Relaxed structures from a DFT study of an O vacancy near the interface of amorphous Al2O3 on amorphous SiO2

They can include metastable forms and reference structures, such as a clean host or a free molecule. Learned potentials proposed many of the starting structures, and made any amorphous part.

A periodic cell (Al52O147Si35, charge +1, net moment 1 μB), relaxed in HSE06:
234
Lattice="11 0 0 0 11 0 0 0 24.3453" pbc="T T T"
Al 2.377 8.402 0.042
Al 5.359 1.004 0.125
Al 2.506 2.907 0.145
O 2.88 6.34 0.202
Si 7.123 7.412 0.258
O 1.05 1.955 0.381
Si 8.899 5.152 0.422
O 4.178 8.715 0.362
O 4.079 2.158 0.515
Al 6.006 4.817 0.594
O 2.351 10.287 0.607
Al 0.853 0.22 0.763
Al 10.523 2.808 0.858
O 9.47 1.525 1.212
O 7.655 4.352 1.162
O 6.068 6.542 1.191
Al 9.849 7.757 1.218
O 8.091 8.301 1.255
Al 3.816 10.031 1.594
O 5.136 0.193 1.736
O 9.558 6.034 1.651
O 1.867 7.987 1.697
O 2.648 3.701 1.773
Al 2.397 6.312 1.932
O 5.447 4.103 2.088
Al 4.18 2.945 2.18
O 10.93 3.549 2.411
O 0.614 10.864 2.517
Al 8.512 1.259 2.58
O 10.521 8.523 2.588
Al 7.42 9.089 2.83
O 7.494 10.833 2.787
Al 5.45 6.767 2.923
Al 1.258 9.193 2.857
Al 7.141 4.103 3.001
Al 10.331 5.147 2.996
O 1.212 5.535 2.973
O 5.825 8.447 2.988
O 7.093 2.265 3.111
Al 1.532 3.683 3.194
O 3.704 6.43 3.178
O 3.07 9.877 3.176
Al 5.93 0.858 3.251
O 4.417 1.986 3.635
O 8.769 4.373 3.709
Al 0.32 0.878 3.924
O 1.656 1.998 3.907
O 6.378 5.602 3.942
O 9.597 1.347 3.988
O 8.404 8.398 4.092
O 10.169 6.267 4.33
Al 10.201 7.995 4.316
O 2.777 4.061 4.442
O 0.972 8.568 4.505
Al 3.867 10.297 4.673
O 5.552 10.843 4.685
Al 3.043 5.749 4.751
Al 3.158 2.337 4.987
Al 9.135 5.19 5.347
Al 9.411 2.373 5.417
O 10.883 3.297 5.437
O 0.249 10.9 5.466
O 3 0.537 5.608
O 3.563 8.817 5.618
O 4.405 5.71 5.822
Al 6.226 5.934 5.76
Al 7.894 8.213 5.79
Al 1.878 8.338 5.942
O 8.015 6.39 6.029
O 8.39 3.65 6.091
O 1.999 6.597 6.09
O 7.98 10.033 6.12
Al 6.512 0.032 6.216
O 6.113 7.721 6.163
O 9.849 8.341 6.187
Al 9.699 10.425 6.438
Al 1.597 0.159 6.581
O 6.567 1.659 6.645
O 9.495 1.229 6.748
O 3.514 2.963 6.704
O 10.321 5.481 6.727
Al 4.738 8.52 6.874
Al 10.969 3.917 7.038
O 6.094 4.59 7.031
Al 7.112 3.168 7.164
Al 4.33 4.551 7.255
O 1.695 9.514 7.346
O 5.615 9.984 7.253
Al 9.825 6.924 7.581
O 1.279 1.432 7.74
O 1.529 4.231 7.718
Al 1.83 5.947 7.776
O 10.122 10.477 8.189
Al 10.502 1.302 8.323
Al 2.508 2.811 8.26
O 3.519 5.883 8.32
O 10.128 3.094 8.391
O 0.484 6.968 8.452
O 8.786 8.114 8.522
O 4.008 8.752 8.53
O 8.735 5.691 8.748
O 7.354 3.303 8.978
O 4.235 3.641 8.994
Al 2.431 9.364 8.982
Al 5.731 9.589 8.974
Al 8.946 9.701 9.229
Al 8.982 4.047 9.339
Al 7.771 6.992 9.395
O 7.323 10.364 9.361
O 6.239 7.9 9.597
O 5.068 0.132 9.662
Al 5.82 3.652 9.84
O 1.955 2.689 9.976
O 2.453 10.808 10.02
Al 3.705 5.335 10.099
O 10.806 1.013 10.19
O 1.777 5.456 10.213
Al 0.668 6.849 10.223
O 1.871 8.238 10.328
O 5.582 5.29 10.418
Al 6.657 0.619 10.521
Al 1.513 1.226 10.845
O 9.533 9.838 10.84
O 9.77 4.137 10.89
O 8.258 1.163 11.004
Al 4.011 10.959 11.015
O 5.871 2.369 11.096
O 7.779 6.722 11.129
O 4.025 6.959 11.075
Si 9.64 0.376 11.233
Al 5.886 6.963 11.192
O 10.329 7.218 11.196
Al 1.537 3.955 11.305
Si 2.91 7.985 11.611
O 3.333 4.154 11.705
O 5.642 10.848 11.93
O 2.996 0.812 12.144
Si 9.054 7.033 12.146
O 0.938 2.367 12.213
O 7.568 3.928 12.2
Si 9.146 4.249 12.376
Si 6.403 2.932 12.589
O 0.926 4.972 12.62
O 10.224 0.586 12.722
O 5.973 7.819 12.73
O 2.064 7.398 12.819
O 9.231 5.706 13.04
O 8.562 8.202 13.138
Si 10.776 1.99 13.331
O 5.312 3.849 13.345
Si 3.708 4.009 13.299
O 9.695 3.151 13.39
Si 6.022 0.195 13.496
O 6.781 1.63 13.466
Si 1.659 5.981 13.605
Si 3.199 1.05 13.772
Si 7.066 8.391 13.774
O 3.127 2.646 13.983
O 3.078 5.285 14.074
O 6.897 10.001 14.052
O 4.607 0.414 14.227
O 2.089 0.18 14.521
O 0.687 6.443 14.774
O 0.144 1.752 14.867
O 6.971 7.713 15.226
Si 1.015 0.644 15.651
Si 10.983 6.538 16.214
O 0.176 10.408 16.191
O 9.813 5.439 16.425
O 10.341 8.007 16.437
O 1.811 1.341 16.833
Si 6.848 7.83 16.834
O 5.387 7.288 17.249
O 1.149 6.3 17.285
Si 10.665 9.338 17.292
O 7.094 9.406 17.261
O 7.79 6.707 17.507
O 8.156 1.166 17.594
O 1.714 3.767 17.679
Si 8.835 5.505 17.73
O 8.196 3.997 17.915
O 3.217 8.348 17.939
Si 1.863 2.247 18.149
O 9.418 9.942 18.093
Si 7.945 10.572 18.07
Si 1.858 5.258 18.271
O 3.412 5.708 18.296
Si 4.215 7.125 18.314
O 0.722 8.987 18.439
Si 8.008 2.51 18.569
O 3.295 2.017 18.861
O 9.729 6.058 18.969
Si 2.208 9.005 19.008
O 0.742 1.739 19.218
O 6.52 2.277 19.202
O 2.602 10.525 19.272
O 7.239 10.749 19.523
O 1.093 5.249 19.704
O 9.047 2.435 19.832
Si 3.315 0.798 19.931
O 4.727 7.27 19.859
Si 6.319 0.949 20.13
O 4.815 0.413 20.226
Si 10.647 5.746 20.269
O 2.345 8.115 20.353
Si 0.791 1.411 20.822
O 9.706 4.708 21.06
Si 3.671 7.518 21.07
O 2.376 1.245 21.197
Si 9.564 3.139 21.211
O 10.973 0.117 21.303
O 10.961 6.848 21.369
O 6.631 1.327 21.637
O 0.056 2.621 21.586
O 3.381 6.191 21.928
O 4.299 8.623 22.063
O 9.909 8.983 22.128
O 8.545 2.845 22.422
Si 10.101 10.518 22.545
Si 10.993 7.872 22.604
O 8.676 0.24 22.732
Si 7.708 1.518 22.804
O 1.502 8.345 22.929
O 2.498 4.066 23.257
Si 3.435 5.362 23.309
Si 5.049 9.15 23.355
O 5.115 10.72 23.377
O 6.46 8.367 23.529
O 4.962 4.908 23.618
O 7.989 6.22 23.895
O 10.464 7.347 24.04
O 10.82 10.512 23.973
O 6.879 1.738 24.169
O 9.996 4.162 24.235

A periodic cell (Al52O147Si35), relaxed in HSE06:
234
Lattice="11 0 0 0 11 0 0 0 24.3453" pbc="T T T"
Al 5.35 1.009 0.126
Al 2.365 8.417 0.052
Al 2.486 2.905 0.154
O 2.869 6.338 0.22
Si 7.107 7.414 0.273
O 1.028 1.951 0.377
Si 8.873 5.149 0.428
O 4.167 8.72 0.362
O 4.064 2.159 0.513
Al 5.979 4.822 0.604
O 2.352 10.297 0.601
Al 0.847 0.216 0.771
Al 10.498 2.803 0.863
O 9.44 1.521 1.206
O 7.627 4.352 1.161
O 6.044 6.545 1.196
Al 9.835 7.755 1.235
O 8.077 8.301 1.268
O 9.539 6.031 1.649
Al 3.809 10.032 1.605
O 5.129 0.197 1.734
O 1.853 7.998 1.701
O 2.623 3.686 1.779
Al 2.375 6.321 1.951
O 5.419 4.101 2.089
Al 4.156 2.941 2.188
O 10.904 3.54 2.41
O 0.604 10.857 2.519
Al 8.495 1.264 2.589
O 10.509 8.519 2.604
Al 7.401 9.091 2.849
O 7.479 10.835 2.794
O 1.173 5.53 2.947
Al 5.42 6.774 2.938
Al 1.245 9.185 2.883
Al 7.116 4.108 3.012
Al 10.304 5.14 3.001
O 5.8 8.455 2.974
O 7.071 2.268 3.106
Al 1.503 3.685 3.204
O 3.673 6.435 3.203
O 3.056 9.879 3.178
Al 5.913 0.859 3.266
O 4.398 1.981 3.635
O 8.745 4.379 3.701
Al 0.306 0.872 3.929
O 1.636 1.998 3.905
O 6.354 5.604 3.932
O 9.589 1.359 3.983
O 8.388 8.397 4.101
O 10.154 6.262 4.33
Al 10.188 7.989 4.34
O 2.751 4.066 4.438
O 0.97 8.536 4.519
Al 3.849 10.286 4.685
O 5.534 10.836 4.691
Al 3.027 5.746 4.803
Al 3.138 2.334 4.991
Al 9.409 2.383 5.419
O 10.863 3.341 5.411
Al 9.127 5.186 5.36
O 0.23 10.889 5.456
O 2.973 0.528 5.599
O 3.548 8.799 5.606
O 4.41 5.694 5.827
Al 6.219 5.931 5.763
Al 7.886 8.207 5.809
O 7.991 6.384 6.006
Al 1.867 8.313 5.974
O 8.373 3.645 6.078
O 7.963 10.033 6.127
Al 6.491 0.023 6.239
O 2.004 6.579 6.157
O 6.1 7.726 6.154
O 9.833 8.341 6.192
Al 9.681 10.431 6.448
Al 1.576 0.146 6.585
O 6.562 1.656 6.634
O 9.498 1.239 6.739
O 3.521 2.948 6.679
O 10.298 5.49 6.736
Al 4.718 8.512 6.874
Al 10.988 3.94 7.027
O 6.104 4.583 7.016
Al 7.111 3.16 7.171
Al 4.348 4.525 7.27
O 1.666 9.508 7.336
O 5.579 9.988 7.269
Al 9.84 6.924 7.63
O 1.265 1.444 7.712
O 1.558 4.223 7.688
Al 1.862 5.93 7.903
O 10.093 10.493 8.193
Al 10.501 1.319 8.332
Al 2.53 2.797 8.253
O 3.583 5.855 8.336
O 10.129 3.117 8.37
O 0.473 6.965 8.485
O 8.768 8.126 8.524
O 3.963 8.71 8.491
O 8.724 5.704 8.75
O 7.357 3.305 8.975
O 4.27 3.573 8.954
Al 2.397 9.358 8.99
Al 5.679 9.558 8.999
Al 8.908 9.72 9.234
Al 8.977 4.056 9.33
Al 7.757 6.999 9.401
O 7.276 10.364 9.356
O 6.219 7.881 9.594
Al 5.815 3.622 9.85
O 4.978 10.973 9.811
O 1.946 2.699 9.949
O 2.358 10.807 9.983
Al 3.734 5.392 10.137
O 1.792 5.453 10.106
O 10.782 1.059 10.187
Al 0.712 6.88 10.275
O 1.9 8.216 10.309
O 5.601 5.268 10.424
Al 6.582 0.555 10.588
Al 1.553 1.215 10.817
O 9.522 9.862 10.835
O 9.754 4.151 10.885
O 8.211 1.143 11.011
O 5.878 2.351 11.114
O 7.78 6.747 11.136
O 4.037 6.958 11.091
Si 9.62 0.405 11.22
Al 5.873 6.963 11.208
O 10.331 7.246 11.2
Al 3.918 10.575 11.176
Al 1.55 3.972 11.252
Si 3.047 8.185 11.596
O 3.341 4.165 11.667
O 5.697 10.804 12.021
O 3.007 0.772 12.131
Si 9.058 7.062 12.147
O 0.961 2.396 12.191
O 7.577 3.922 12.235
Si 9.147 4.272 12.376
O 0.968 5.09 12.507
Si 6.412 2.914 12.599
O 10.214 0.628 12.708
O 2.161 7.495 12.791
O 5.997 7.816 12.754
O 9.23 5.73 13.039
O 8.574 8.23 13.149
Si 10.801 2.02 13.303
O 5.309 3.841 13.334
Si 3.709 4.014 13.263
O 9.748 3.206 13.395
O 6.804 1.641 13.517
Si 1.722 6.08 13.511
Si 6.048 0.199 13.554
Si 3.215 1.051 13.74
Si 7.078 8.403 13.792
O 3.118 2.651 13.944
O 3.089 5.301 14.024
O 6.899 9.998 14.158
O 4.62 0.452 14.262
O 2.114 0.184 14.523
O 0.733 6.471 14.715
O 0.165 1.765 14.845
O 6.999 7.683 15.233
Si 1.029 0.655 15.624
Si 0.033 6.543 16.151
O 0.182 10.423 16.173
O 9.861 5.444 16.392
O 10.378 8.005 16.407
O 1.805 1.342 16.832
Si 6.881 7.811 16.832
O 1.186 6.3 17.243
O 5.427 7.269 17.277
Si 10.693 9.336 17.261
O 7.121 9.387 17.268
O 7.828 6.689 17.503
O 8.197 1.151 17.581
O 1.709 3.77 17.684
Si 8.889 5.499 17.698
O 8.258 3.984 17.889
O 3.255 8.343 17.946
Si 1.866 2.247 18.14
O 9.448 9.922 18.085
Si 7.978 10.556 18.058
Si 1.875 5.267 18.249
O 3.435 5.699 18.287
Si 4.242 7.112 18.323
O 0.754 8.986 18.408
Si 8.049 2.5 18.546
O 3.301 2.023 18.851
O 9.769 6.051 18.948
Si 2.23 9.004 18.996
O 0.755 1.736 19.222
O 6.556 2.277 19.172
O 2.62 10.525 19.263
O 7.268 10.748 19.51
O 1.127 5.282 19.694
O 9.073 2.424 19.822
Si 3.332 0.802 19.914
O 4.729 7.249 19.878
Si 6.344 0.952 20.102
O 4.838 0.42 20.19
Si 10.672 5.75 20.258
O 2.349 8.121 20.349
Si 0.81 1.407 20.824
O 9.733 4.7 21.037
Si 3.664 7.515 21.078
O 2.399 1.241 21.189
Si 9.583 3.134 21.201
O 10.993 0.115 21.31
O 10.958 6.845 21.376
O 6.643 1.33 21.612
O 0.072 2.616 21.587
O 3.36 6.197 21.943
O 4.298 8.626 22.063
O 9.912 8.987 22.12
O 8.552 2.845 22.403
Si 10.107 10.52 22.544
Si 10.987 7.873 22.61
O 8.682 0.246 22.721
Si 7.708 1.522 22.789
O 1.498 8.343 22.932
O 2.481 4.068 23.266
Si 3.416 5.365 23.324
Si 5.042 9.154 23.36
O 5.114 10.725 23.373
O 6.452 8.372 23.538
O 4.946 4.91 23.618
O 7.973 6.225 23.901
O 10.451 7.365 24.048
O 10.817 10.509 23.975
O 6.866 1.743 24.144
O 9.968 4.157 24.235

A periodic cell (Al52O147Si35), relaxed in HSE06:
234
Lattice="11 0 0 0 11 0 0 0 24.3453" pbc="T T T"
Al 5.331 0.985 0.142
Al 2.35 8.386 0.072
Al 2.465 2.883 0.177
O 2.835 6.305 0.234
Si 7.087 7.395 0.28
O 1.012 1.921 0.39
Si 8.849 5.121 0.436
O 4.157 8.674 0.381
O 4.047 2.141 0.532
Al 5.947 4.804 0.612
O 2.361 10.26 0.624
Al 0.861 0.183 0.781
Al 10.473 2.773 0.863
O 9.397 1.504 1.196
O 7.596 4.335 1.169
O 6.012 6.53 1.191
Al 9.812 7.729 1.258
O 8.051 8.273 1.288
Al 3.818 9.982 1.638
O 9.528 5.997 1.655
O 1.815 7.961 1.711
O 5.114 0.175 1.753
O 2.59 3.66 1.803
Al 2.337 6.282 1.966
O 5.389 4.085 2.099
Al 4.13 2.922 2.209
O 10.88 3.522 2.404
O 0.6 10.823 2.521
Al 8.464 1.25 2.586
O 10.477 8.508 2.624
O 7.452 10.822 2.809
Al 5.378 6.764 2.928
Al 1.225 9.148 2.9
Al 7.367 9.078 2.862
Al 7.085 4.1 3.02
Al 10.276 5.111 3.025
O 1.152 5.501 2.996
O 5.754 8.452 2.963
O 7.043 2.253 3.12
Al 1.464 3.652 3.238
O 3.638 6.409 3.202
O 3.047 9.829 3.205
Al 5.891 0.835 3.296
O 4.375 1.951 3.648
O 8.716 4.344 3.719
Al 0.283 0.828 3.928
O 1.601 1.964 3.932
O 6.341 5.618 3.91
O 9.581 1.356 3.962
O 8.349 8.416 4.128
O 10.1 6.266 4.322
Al 10.15 7.99 4.365
O 2.73 4.021 4.457
O 0.953 8.498 4.532
Al 3.836 10.239 4.719
O 5.511 10.823 4.737
Al 2.977 5.712 4.807
Al 3.123 2.291 4.996
Al 9.389 2.432 5.357
O 10.825 3.428 5.356
Al 9.087 5.212 5.374
O 0.196 10.843 5.442
O 2.942 0.486 5.613
Al 6.185 5.958 5.745
O 3.531 8.771 5.666
O 4.393 5.666 5.775
Al 7.856 8.216 5.843
O 7.938 6.398 5.985
Al 1.848 8.257 5.984
O 8.375 3.66 6.101
O 1.97 6.536 6.181
O 6.064 7.751 6.22
O 9.795 8.362 6.207
O 7.904 10.038 6.173
Al 6.436 0.027 6.317
Al 9.635 10.439 6.422
Al 1.537 0.075 6.584
O 9.486 1.272 6.675
O 6.531 1.667 6.684
O 3.561 2.913 6.686
O 10.251 5.542 6.75
Al 10.944 3.993 6.993
O 6.108 4.599 6.966
Al 4.685 8.518 6.967
Al 7.098 3.182 7.176
Al 4.37 4.534 7.247
O 1.626 9.438 7.353
O 5.469 10.045 7.371
O 1.22 1.44 7.627
O 1.552 4.214 7.586
Al 9.859 6.93 7.73
Al 1.869 5.902 7.979
Al 2.454 2.761 8.108
O 10.082 10.525 8.149
O 3.647 5.921 8.249
Al 10.45 1.353 8.261
O 10.139 3.159 8.374
O 0.464 6.926 8.592
O 8.774 8.136 8.576
O 3.945 8.692 8.597
O 8.744 5.711 8.828
O 7.337 3.372 8.963
O 4.359 3.696 8.979
Al 2.33 9.241 9.014
Al 5.665 9.575 9.111
Al 8.909 9.761 9.209
O 7.277 10.409 9.219
Al 8.966 4.033 9.389
Al 7.767 7.009 9.467
O 6.231 7.909 9.652
O 2.072 2.669 9.83
Al 5.868 3.65 9.911
O 1.889 5.385 9.881
O 2.423 10.774 9.859
Al 3.847 5.383 10.009
O 10.91 1.082 10.072
O 5.116 10.856 10.253
O 8.432 1.434 10.388
O 1.857 8.133 10.412
Al 6.831 0.614 10.51
O 5.687 5.304 10.462
Al 0.698 6.726 10.457
Al 1.575 1.212 10.664
O 9.51 10.026 10.804
Si 9.64 0.595 11.038
O 9.664 4.183 10.985
Al 1.654 4.002 11.067
O 4.029 6.915 11.088
O 6.005 2.411 11.227
O 7.749 6.77 11.208
O 10.262 7.36 11.21
Al 3.709 10.486 11.232
Al 5.869 6.981 11.25
O 3.382 4.166 11.582
Si 3.062 8.141 11.624
O 1.015 2.589 12.03
O 7.075 10.858 12.037
O 2.506 0.564 12.107
O 1.024 5.484 12.083
Si 9.02 7.155 12.191
Si 9.228 4.336 12.534
O 10.037 0.983 12.552
O 7.747 3.742 12.663
Si 6.398 2.946 12.77
O 5.913 7.839 12.794
O 4.628 0.098 13.033
O 2.325 7.563 12.972
O 9.232 5.835 13.098
Si 10.942 2.157 13.188
Si 3.731 3.975 13.16
O 8.486 8.314 13.187
O 5.329 4.048 13.302
Si 6.279 0.135 13.354
Si 1.701 6.124 13.427
Si 3.268 0.896 13.514
O 10.136 3.48 13.559
O 3.38 2.477 13.72
O 6.467 1.691 13.803
O 2.87 5.09 13.949
Si 6.988 8.409 13.852
O 6.631 9.943 14.358
O 0.551 1.552 14.535
O 0.641 6.363 14.602
O 2.649 0.125 14.769
O 6.99 7.606 15.251
Si 1.289 0.561 15.564
O 0.425 10.297 16.014
Si 0.017 6.496 16.08
O 10.402 7.977 16.319
O 9.844 5.42 16.385
Si 6.894 7.797 16.845
O 1.711 1.369 16.852
O 1.209 6.268 17.134
Si 10.776 9.318 17.136
O 7.171 9.371 17.248
O 5.441 7.289 17.316
O 8.192 1.179 17.528
O 7.837 6.684 17.528
O 1.714 3.772 17.69
Si 8.893 5.492 17.707
O 8.254 3.986 17.903
O 9.532 10.017 17.867
O 3.263 8.355 17.965
Si 8.03 10.572 17.979
Si 1.854 2.255 18.161
Si 1.883 5.284 18.205
O 3.441 5.709 18.245
Si 4.244 7.12 18.34
O 0.753 8.95 18.355
Si 8.055 2.494 18.537
O 3.307 2 18.824
O 9.787 6.054 18.94
Si 2.21 8.998 18.998
O 6.57 2.252 19.177
O 0.765 1.765 19.265
O 2.572 10.527 19.27
O 7.346 10.734 19.453
O 1.151 5.344 19.654
O 9.093 2.392 19.798
Si 3.349 0.783 19.894
O 4.696 7.226 19.904
O 4.86 0.357 20.097
Si 6.373 0.894 20.064
Si 10.69 5.75 20.248
O 2.32 8.12 20.354
Si 0.843 1.39 20.855
O 9.783 4.657 20.999
Si 3.624 7.498 21.097
O 2.446 1.249 21.186
Si 9.581 3.1 21.187
O 0.069 0.064 21.323
O 10.942 6.824 21.393
O 6.641 1.218 21.591
O 0.046 2.553 21.636
O 3.313 6.176 21.955
O 4.268 8.601 22.083
O 9.909 8.978 22.123
O 8.485 2.854 22.343
Si 10.138 10.508 22.548
Si 10.971 7.856 22.626
O 8.738 0.281 22.703
Si 7.696 1.503 22.762
O 1.486 8.312 22.949
O 2.453 4.038 23.28
Si 3.383 5.339 23.335
Si 5.018 9.127 23.378
O 5.076 10.698 23.395
O 6.439 8.358 23.543
O 4.916 4.89 23.622
O 7.955 6.206 23.91
O 10.828 10.48 23.987
O 6.842 1.715 24.111
O 10.422 7.358 24.061
O 9.928 4.12 24.228

A periodic cell (Al52O147Si35, charge -1, net moment 1 μB), relaxed in HSE06:
234
Lattice="11 0 0 0 11 0 0 0 24.3453" pbc="T T T"
Al 2.371 8.426 0.046
Al 5.349 1.003 0.131
Al 2.491 2.909 0.143
O 2.863 6.344 0.198
Si 7.119 7.415 0.263
O 4.176 8.713 0.342
O 1.032 1.954 0.361
Si 8.874 5.144 0.421
O 4.068 2.161 0.499
Al 5.975 4.822 0.601
O 2.374 10.295 0.594
Al 0.872 0.218 0.767
Al 10.501 2.802 0.856
O 7.625 4.352 1.147
O 9.432 1.525 1.186
O 6.054 6.546 1.18
Al 9.842 7.75 1.237
O 8.089 8.305 1.254
O 9.543 6.027 1.639
Al 3.829 10.008 1.619
O 5.133 0.193 1.729
O 1.86 8.004 1.692
O 2.624 3.691 1.76
Al 2.376 6.322 1.938
O 5.418 4.101 2.082
Al 4.155 2.94 2.186
O 10.903 3.54 2.4
O 0.61 10.858 2.507
Al 8.5 1.269 2.581
O 10.514 8.518 2.601
Al 7.402 9.1 2.838
O 7.485 10.841 2.783
O 1.169 5.53 2.925
Al 5.424 6.787 2.928
O 5.791 8.475 2.923
Al 1.248 9.184 2.888
Al 7.112 4.11 3.015
Al 10.305 5.14 2.999
O 7.075 2.271 3.096
Al 1.506 3.687 3.189
O 3.679 6.436 3.179
O 3.053 9.878 3.181
Al 5.916 0.863 3.266
O 4.402 1.98 3.631
O 8.746 4.38 3.694
Al 0.314 0.87 3.927
O 1.638 2.004 3.893
O 6.355 5.613 3.921
O 9.599 1.368 3.97
O 8.381 8.395 4.09
O 10.151 6.265 4.325
Al 10.186 7.994 4.343
O 2.764 4.068 4.413
O 0.963 8.543 4.521
Al 3.846 10.297 4.692
O 5.537 10.837 4.688
Al 3.033 5.75 4.782
Al 3.141 2.344 4.99
Al 9.406 2.383 5.412
O 10.859 3.344 5.415
Al 9.123 5.188 5.357
O 0.234 10.9 5.458
O 2.975 0.548 5.6
O 3.542 8.811 5.611
O 4.405 5.688 5.821
Al 6.213 5.935 5.758
Al 7.876 8.21 5.801
O 7.984 6.384 6.001
Al 1.865 8.318 5.977
O 8.366 3.645 6.075
O 1.99 6.572 6.118
O 6.09 7.734 6.119
O 7.961 10.036 6.121
Al 6.487 0.025 6.241
O 9.823 8.339 6.192
Al 9.679 10.433 6.444
Al 1.581 0.16 6.593
O 6.547 1.656 6.649
O 9.492 1.241 6.735
O 3.506 2.968 6.684
O 10.29 5.491 6.733
Al 4.712 8.502 6.88
Al 10.978 3.94 7.034
O 6.1 4.591 7.026
Al 7.102 3.162 7.173
Al 4.342 4.534 7.271
O 1.657 9.519 7.343
O 5.58 9.981 7.271
Al 9.833 6.924 7.631
O 1.252 1.457 7.722
O 1.54 4.236 7.71
Al 1.857 5.951 7.845
O 10.078 10.498 8.196
Al 10.487 1.32 8.33
Al 2.519 2.808 8.262
O 3.562 5.862 8.338
O 10.117 3.117 8.377
O 0.471 6.949 8.487
O 8.772 8.123 8.54
O 3.967 8.724 8.512
O 8.723 5.701 8.754
O 7.347 3.306 8.984
O 4.253 3.589 8.97
Al 2.39 9.356 8.991
Al 5.664 9.565 9.004
Al 8.896 9.721 9.236
Al 8.968 4.056 9.337
Al 7.742 6.994 9.395
O 7.267 10.368 9.364
O 6.215 7.888 9.615
O 4.971 10.995 9.814
Al 5.804 3.623 9.856
O 1.94 2.701 9.964
O 2.347 10.8 10.004
Al 3.721 5.395 10.136
O 10.77 1.06 10.195
O 1.796 5.448 10.171
Al 0.715 6.873 10.267
O 1.894 8.214 10.32
O 5.591 5.267 10.441
Al 6.574 0.562 10.586
Al 1.542 1.212 10.815
O 9.51 9.862 10.84
O 9.732 4.14 10.9
O 8.2 1.147 11.027
O 5.872 2.361 11.133
O 7.784 6.742 11.137
O 4.033 6.957 11.102
Si 9.608 0.404 11.224
Al 5.869 6.963 11.211
O 10.347 7.233 11.218
Al 3.91 10.571 11.171
Al 1.558 3.964 11.279
Si 3.038 8.181 11.605
O 3.344 4.144 11.701
O 5.698 10.797 12.024
O 3.018 0.775 12.141
Si 9.062 7.056 12.143
O 0.958 2.376 12.205
O 7.565 3.929 12.281
Si 9.138 4.269 12.393
Si 6.405 2.91 12.619
O 0.964 5.039 12.569
O 10.196 0.622 12.718
O 2.156 7.47 12.799
O 6 7.8 12.771
O 9.23 5.73 13.05
O 8.582 8.227 13.149
Si 10.791 2.011 13.307
Si 3.705 4 13.293
O 9.744 3.2 13.41
O 5.304 3.821 13.378
O 6.802 1.631 13.53
Si 1.725 6.062 13.528
Si 6.047 0.189 13.554
Si 3.219 1.04 13.745
Si 7.088 8.396 13.791
O 3.111 2.637 13.978
O 3.093 5.291 14.058
O 6.898 9.988 14.166
O 4.622 0.438 14.274
O 2.116 0.168 14.527
O 0.742 6.478 14.735
O 0.158 1.753 14.851
O 7.026 7.677 15.239
Si 1.032 0.648 15.62
Si 0.031 6.546 16.16
O 0.185 10.421 16.184
O 9.857 5.447 16.4
O 10.37 8.005 16.42
O 1.81 1.341 16.826
Si 6.885 7.808 16.832
O 1.175 6.305 17.263
O 5.425 7.269 17.263
Si 10.693 9.336 17.269
O 7.122 9.385 17.274
O 7.823 6.688 17.524
O 8.2 1.151 17.582
O 1.711 3.771 17.677
Si 8.89 5.501 17.708
O 8.258 3.985 17.893
O 3.251 8.338 17.931
Si 1.868 2.248 18.131
O 9.448 9.923 18.093
Si 7.978 10.557 18.059
Si 1.874 5.265 18.253
O 3.434 5.697 18.281
Si 4.242 7.111 18.312
O 0.754 8.987 18.415
Si 8.053 2.501 18.547
O 3.303 2.028 18.846
O 9.773 6.049 18.957
Si 2.236 9.004 18.988
O 0.756 1.737 19.21
O 6.558 2.279 19.167
O 2.635 10.526 19.24
O 7.267 10.75 19.509
O 1.13 5.269 19.699
O 9.077 2.426 19.821
Si 3.335 0.802 19.905
O 4.736 7.251 19.862
Si 6.347 0.955 20.103
O 4.841 0.427 20.185
Si 10.678 5.747 20.267
O 2.362 8.125 20.34
Si 0.809 1.405 20.812
O 9.735 4.698 21.042
Si 3.679 7.52 21.072
O 2.397 1.232 21.176
Si 9.588 3.131 21.204
O 10.982 0.116 21.281
O 10.97 6.844 21.378
O 6.652 1.337 21.606
O 0.082 2.618 21.578
O 3.371 6.199 21.926
O 4.323 8.634 22.041
O 9.927 8.987 22.111
O 8.56 2.834 22.402
Si 10.116 10.521 22.535
Si 0.004 7.878 22.611
O 8.684 0.235 22.709
Si 7.713 1.513 22.794
O 1.517 8.354 22.914
O 2.49 4.068 23.246
Si 3.421 5.369 23.314
Si 5.056 9.156 23.352
O 5.129 10.727 23.358
O 6.466 8.371 23.521
O 4.952 4.918 23.604
O 7.993 6.232 23.887
O 10.476 7.378 24.049
O 10.845 10.528 23.951
O 6.868 1.735 24.14
O 9.97 4.155 24.222
